Relaxed structures: Fm-3m Au(111) on Pnma Ca2Ge(011)

11 cells of Au(111) on 1 of Ca2Ge(011), with [2-31] along [100]; the film is strained by +1.0% and −4.4% in the plane and +2.2% along its normal. The learned potential PET-MAD placed the film on the substrate, for up to three pairs of terminations. DFT then relaxed up to 6 Å on each side of the interface, with the rest of the substrate held and the rest of the film rigid, and the same atoms of each slab alone.

The interface (55 Au, 48 Ca and 24 Ge atoms), relaxed in r2SCAN+rVV10:
127
Lattice="7.6155 0 0 0 10.2095 0 0 0 50.4" pbc="T T F"
Ca 3.221 3.78 7.082
Ca 0.574 8.887 7.089
Ca 6.296 1.536 7.785
Ca 5.124 6.643 7.785
Ge 1.701 1.372 8.033
Ge 2.105 6.477 8.032
Ca 0.832 4.005 9.215
Ge 5.499 4.047 9.166
Ca 2.976 9.109 9.21
Ge 5.92 9.154 9.169
Ca 3.775 2.023 10.441
Ca 0.034 7.133 10.445
Ca 0.181 0.772 10.92
Ca 3.627 5.876 10.918
Ca 6.441 3.888 12.062
Ca 4.983 8.993 12.062
Ge 1.877 3.675 12.176
Ge 1.931 8.78 12.176
Ge 5.685 1.345 13.425
Ge 5.738 6.449 13.425
Ca 2.633 1.132 13.539
Ca 1.175 6.237 13.539
Ca 3.948 4.218 14.621
Ca 7.475 9.322 14.621
Ca 0.141 3.081 15.231
Ca 3.667 8.185 15.231
Ca 4.983 1.061 16.313
Ca 6.441 6.166 16.313
Ge 1.931 0.849 16.427
Ge 1.877 5.954 16.427
Ge 5.685 3.623 17.676
Ge 5.738 8.728 17.676
Ca 2.633 3.411 17.79
Ca 1.175 8.515 17.79
Ca 7.475 1.391 18.872
Ca 3.948 6.496 18.872
Ca 3.667 0.254 19.481
Ca 0.141 5.359 19.481
Ca 4.983 3.339 20.564
Ca 6.441 8.444 20.564
Ge 1.931 3.127 20.678
Ge 1.877 8.232 20.678
Ge 5.738 0.796 21.927
Ge 5.685 5.901 21.927
Ca 1.175 0.584 22.04
Ca 2.633 5.689 22.04
Ca 7.475 3.669 23.123
Ca 3.948 8.774 23.123
Ca 3.667 2.532 23.732
Ca 0.141 7.637 23.732
Ca 6.441 0.513 24.815
Ca 4.983 5.617 24.815
Ge 1.877 0.3 24.928
Ge 1.931 5.405 24.928
Ge 5.738 3.075 26.177
Ge 5.685 8.179 26.177
Ca 1.194 2.882 26.255
Ca 2.706 7.965 26.288
Ca 3.923 0.794 27.492
Ca 7.419 5.99 27.528
Ca 0.034 9.732 27.776
Ca 3.671 4.973 27.962
Ge 2.038 2.724 29.032
Ca 6.698 2.643 29.15
Ge 1.765 7.746 29.052
Ge 5.845 5.317 30.169
Ge 5.417 0.173 30.538
Ca 2.043 0.308 30.693
Ca 4.012 7.573 30.78
Ca 1.131 4.861 30.962
Ca 7.299 7.969 31.068
Ca 4.147 3.028 31.226
Au 7.142 1.157 32.104
Au 5.614 5.516 32.716
Au 4.087 10.015 32.827
Au 2.106 1.799 33.373
Au 1.267 9.284 33.413
Au 7.582 3.617 33.483
Au 2.851 4.538 33.484
Au 0.733 6.471 33.526
Au 3.465 7.29 33.616
Au 6.146 8.299 33.689
Au 5.064 2.296 33.785
Au 0.929 0.627 35.855
Au 1.638 3.446 35.937
Au 4.456 4.343 35.851
Au 7.148 5.296 35.874
Au 3.04 9.029 35.868
Au 5.769 9.999 35.889
Au 3.641 1.554 35.994
Au 6.567 2.51 36.028
Au 2.327 6.197 35.997
Au 5.075 7.118 35.997
Au 0.247 8.098 35.973
Au 2.583 0.401 38.352
Au 5.353 1.33 38.352
Au 0.506 2.258 38.352
Au 3.276 3.186 38.352
Au 6.045 4.114 38.352
Au 1.199 5.042 38.352
Au 3.968 5.97 38.352
Au 6.737 6.898 38.352
Au 1.891 7.827 38.352
Au 4.66 8.755 38.352
Au 7.429 9.683 38.352
Au 4.202 0.102 40.781
Au 6.971 1.03 40.781
Au 2.125 1.959 40.781
Au 4.894 2.887 40.781
Au 0.048 3.815 40.781
Au 2.817 4.743 40.781
Au 5.586 5.671 40.781
Au 0.74 6.599 40.781
Au 3.509 7.528 40.781
Au 6.279 8.456 40.781
Au 1.432 9.384 40.781
Au 0.975 0.729 43.276
Au 3.745 1.657 43.276
Au 6.514 2.585 43.276
Au 1.668 3.513 43.276
Au 4.437 4.441 43.276
Au 7.206 5.369 43.276
Au 2.36 6.298 43.276
Au 5.129 7.226 43.276
Au 0.283 8.154 43.276
Au 3.052 9.082 43.276
Au 5.822 10.01 43.276

The slab of Pnma Ca2Ge(011) alone (48 Ca and 24 Ge atoms), relaxed in r2SCAN+rVV10:
72
Lattice="7.6155 0 0 0 10.2095 0 0 0 38.4" pbc="T T F"
Ca 3.221 3.78 7.109
Ca 0.574 8.887 7.116
Ca 6.296 1.536 7.812
Ca 5.124 6.643 7.812
Ge 1.701 1.372 8.06
Ge 2.105 6.477 8.059
Ca 0.832 4.005 9.242
Ge 5.499 4.047 9.193
Ca 2.976 9.109 9.237
Ge 5.92 9.154 9.196
Ca 3.775 2.023 10.468
Ca 0.034 7.133 10.472
Ca 0.181 0.772 10.947
Ca 3.627 5.876 10.945
Ca 6.441 3.888 12.089
Ca 4.983 8.993 12.089
Ge 1.877 3.675 12.203
Ge 1.931 8.78 12.203
Ge 5.685 1.345 13.452
Ge 5.738 6.449 13.452
Ca 2.633 1.132 13.566
Ca 1.175 6.237 13.566
Ca 3.948 4.218 14.648
Ca 7.475 9.322 14.648
Ca 0.141 3.081 15.258
Ca 3.667 8.185 15.258
Ca 4.983 1.061 16.34
Ca 6.441 6.166 16.34
Ge 1.931 0.849 16.454
Ge 1.877 5.954 16.454
Ge 5.685 3.623 17.703
Ge 5.738 8.728 17.703
Ca 2.633 3.411 17.817
Ca 1.175 8.515 17.817
Ca 7.475 1.391 18.899
Ca 3.948 6.496 18.899
Ca 3.667 0.254 19.508
Ca 0.141 5.359 19.508
Ca 4.983 3.339 20.591
Ca 6.441 8.444 20.591
Ge 1.931 3.127 20.704
Ge 1.877 8.232 20.704
Ge 5.738 0.796 21.954
Ge 5.685 5.901 21.954
Ca 1.175 0.584 22.067
Ca 2.633 5.689 22.067
Ca 7.475 3.669 23.15
Ca 3.948 8.774 23.15
Ca 3.667 2.532 23.759
Ca 0.141 7.637 23.759
Ca 6.441 0.513 24.841
Ca 4.983 5.617 24.841
Ge 1.877 0.3 24.955
Ge 1.931 5.405 24.955
Ge 5.738 3.075 26.204
Ge 5.685 8.179 26.204
Ca 1.212 2.872 26.318
Ca 2.595 7.976 26.317
Ca 3.991 0.865 27.458
Ca 7.431 5.971 27.458
Ca 3.829 4.734 27.938
Ca 7.593 9.84 27.939
Ge 2.116 2.682 29.224
Ca 6.785 2.745 29.16
Ge 1.69 7.788 29.224
Ca 4.637 7.85 29.159
Ge 5.512 0.279 30.318
Ge 5.909 5.384 30.318
Ca 2.477 0.084 30.603
Ca 1.33 5.189 30.602
Ca 4.4 2.97 31.261
Ca 7.02 8.075 31.261

The strained slab of Fm-3m Au(111) alone (55 Au atoms), relaxed in r2SCAN+rVV10:
55
Lattice="7.6155 0 0 0 10.2095 0 0 0 23.04" pbc="T T F"
Au 4.155 0.003 6.593
Au 6.924 0.934 6.595
Au 2.078 1.863 6.595
Au 4.846 2.787 6.592
Au 0.001 3.717 6.596
Au 2.769 4.646 6.594
Au 5.537 5.571 6.597
Au 0.694 6.502 6.6
Au 3.463 7.431 6.596
Au 6.233 8.36 6.596
Au 1.386 9.288 6.596
Au 0.949 0.653 9.09
Au 3.716 1.58 9.091
Au 6.487 2.51 9.092
Au 1.642 3.437 9.092
Au 4.41 4.364 9.092
Au 7.179 5.293 9.091
Au 2.336 6.222 9.093
Au 5.104 7.152 9.092
Au 0.259 8.077 9.089
Au 3.028 9.007 9.092
Au 5.798 9.935 9.093
Au 2.575 0.369 11.525
Au 5.344 1.297 11.525
Au 0.498 2.225 11.525
Au 3.267 3.154 11.525
Au 6.037 4.082 11.525
Au 1.19 5.01 11.525
Au 3.96 5.938 11.525
Au 6.729 6.866 11.525
Au 1.883 7.794 11.525
Au 4.652 8.722 11.525
Au 7.421 9.65 11.525
Au 4.193 0.07 13.954
Au 6.963 0.998 13.954
Au 2.117 1.926 13.954
Au 4.886 2.854 13.954
Au 0.04 3.783 13.954
Au 2.809 4.711 13.954
Au 5.578 5.639 13.954
Au 0.732 6.567 13.954
Au 3.501 7.495 13.954
Au 6.27 8.423 13.954
Au 1.424 9.351 13.954
Au 0.967 0.696 16.448
Au 3.736 1.624 16.448
Au 6.506 2.553 16.448
Au 1.659 3.481 16.448
Au 4.429 4.409 16.448
Au 7.198 5.337 16.448
Au 2.352 6.265 16.448
Au 5.121 7.193 16.448
Au 0.275 8.121 16.448
Au 3.044 9.05 16.448
Au 5.813 9.978 16.448
